Relaxed structures: Fm-3m Ir(100) on P4/nmm BaZrN2(001)

5 cells of Ir(100) on 2 of BaZrN2(001), with [031] along [110]; the film is strained by −2.9% and −2.9% in the plane and +2.2% along its normal. The learned potential PET-MAD placed the film on the substrate, for up to three pairs of terminations. DFT then relaxed up to 6 Å on each side of the interface, with the rest of the substrate held and the rest of the film rigid, and the same atoms of each slab alone.

The interface (Ba12Ir35N24Zr12), relaxed in r2SCAN+rVV10:
83
Lattice="4.1627 4.1627 0 -4.1627 4.1627 0 0 0 50.4" pbc="T T F"
Ba 0.007 2.078 6.598
Ba 0.008 6.241 6.598
N -2.086 4.157 6.947
N 2.077 4.157 6.947
Zr -2.081 4.161 8.923
Zr 2.082 4.161 8.923
N 0.002 4.159 9.657
N -2.082 6.242 9.659
N 2.081 6.242 9.659
N 0.002 8.322 9.657
Zr 0 2.081 10.38
Zr 0 6.244 10.38
N 0 2.081 12.37
N 0 6.244 12.37
Ba -2.081 4.163 12.552
Ba 2.081 4.163 12.552
Ba 0 2.081 15.097
Ba 0 6.244 15.097
N -2.081 4.163 15.28
N 2.081 4.163 15.28
Zr -2.081 4.163 17.272
Zr 2.081 4.163 17.272
N 0 0 18.006
N -2.081 2.081 18.006
N 2.081 2.081 18.006
N 0 4.163 18.006
Zr 0 2.081 18.74
Zr 0 6.244 18.74
N 0 2.081 20.731
N 0 6.244 20.731
Ba -2.081 4.163 20.914
Ba 2.081 4.163 20.914
Ba 0 2.081 23.459
Ba 0 6.244 23.459
N -2.081 4.163 23.642
N 2.081 4.163 23.642
Zr -2.083 4.161 25.629
Zr 2.077 4.159 25.629
N -0.003 0.042 26.351
N -2.04 2.078 26.351
N 2.032 2.079 26.363
N -0.004 4.114 26.364
Zr -0.002 6.244 27.047
Zr -0.007 2.074 27.135
N 0.012 6.249 28.937
N -0.016 2.061 29.278
Ba -2.084 4.159 29.311
Ba 2.056 4.16 29.312
Ir -0.033 2.048 31.172
Ir -2.472 2.79 32.226
Ir 3.301 3.785 32.233
Ir 0.7 4.411 32.232
Ir -1.85 5.391 32.237
Ir -0.084 6.174 34.046
Ir 1.572 2.839 34.122
Ir -0.913 3.666 34.119
Ir -3.418 4.515 34.123
Ir 2.421 5.345 34.119
Ir -0.084 2.01 36.063
Ir -2.588 2.84 36.07
Ir 3.249 3.67 36.072
Ir 0.745 4.514 36.069
Ir -1.743 5.344 36.07
Ir 1.581 2.844 38.026
Ir -0.916 3.676 38.026
Ir -3.414 4.509 38.026
Ir 2.414 5.341 38.026
Ir -0.084 6.174 38.026
Ir -0.084 2.009 39.993
Ir -2.581 2.842 39.993
Ir 3.247 3.674 39.993
Ir 0.749 4.507 39.993
Ir -1.749 5.339 39.993
Ir 1.583 2.84 41.951
Ir -0.915 3.673 41.951
Ir -3.413 4.505 41.951
Ir 2.415 5.338 41.951
Ir -0.082 6.17 41.951
Ir -0.08 2.006 43.837
Ir -2.578 2.839 43.837
Ir 3.25 3.671 43.837
Ir 0.752 4.504 43.837
Ir -1.745 5.337 43.837

The strained slab of Fm-3m Ir(100) alone (Ir35), relaxed in r2SCAN+rVV10:
35
Lattice="4.1627 4.1627 0 -4.1627 4.1627 0 0 0 25.6" pbc="T T F"
Ir -0.099 1.995 6.99
Ir -2.597 2.827 6.99
Ir 3.231 3.66 6.99
Ir 0.733 4.492 6.99
Ir -1.764 5.325 6.989
Ir 1.564 2.829 8.875
Ir -0.934 3.661 8.875
Ir -3.432 4.494 8.874
Ir 2.396 5.326 8.874
Ir -0.101 6.159 8.875
Ir -0.103 1.997 10.835
Ir -2.6 2.83 10.835
Ir 3.228 3.663 10.835
Ir 0.73 4.495 10.835
Ir -1.768 5.328 10.835
Ir 1.562 2.832 12.8
Ir -0.935 3.665 12.8
Ir -3.433 4.497 12.8
Ir 2.395 5.33 12.8
Ir -0.103 6.162 12.8
Ir -0.103 1.998 14.767
Ir -2.6 2.83 14.767
Ir 3.228 3.663 14.767
Ir 0.73 4.495 14.767
Ir -1.768 5.328 14.767
Ir 1.564 2.829 16.725
Ir -0.934 3.662 16.725
Ir -3.432 4.494 16.725
Ir 2.396 5.327 16.725
Ir -0.101 6.159 16.725
Ir -0.099 1.995 18.611
Ir -2.597 2.828 18.611
Ir 3.231 3.66 18.611
Ir 0.733 4.493 18.611
Ir -1.764 5.325 18.611
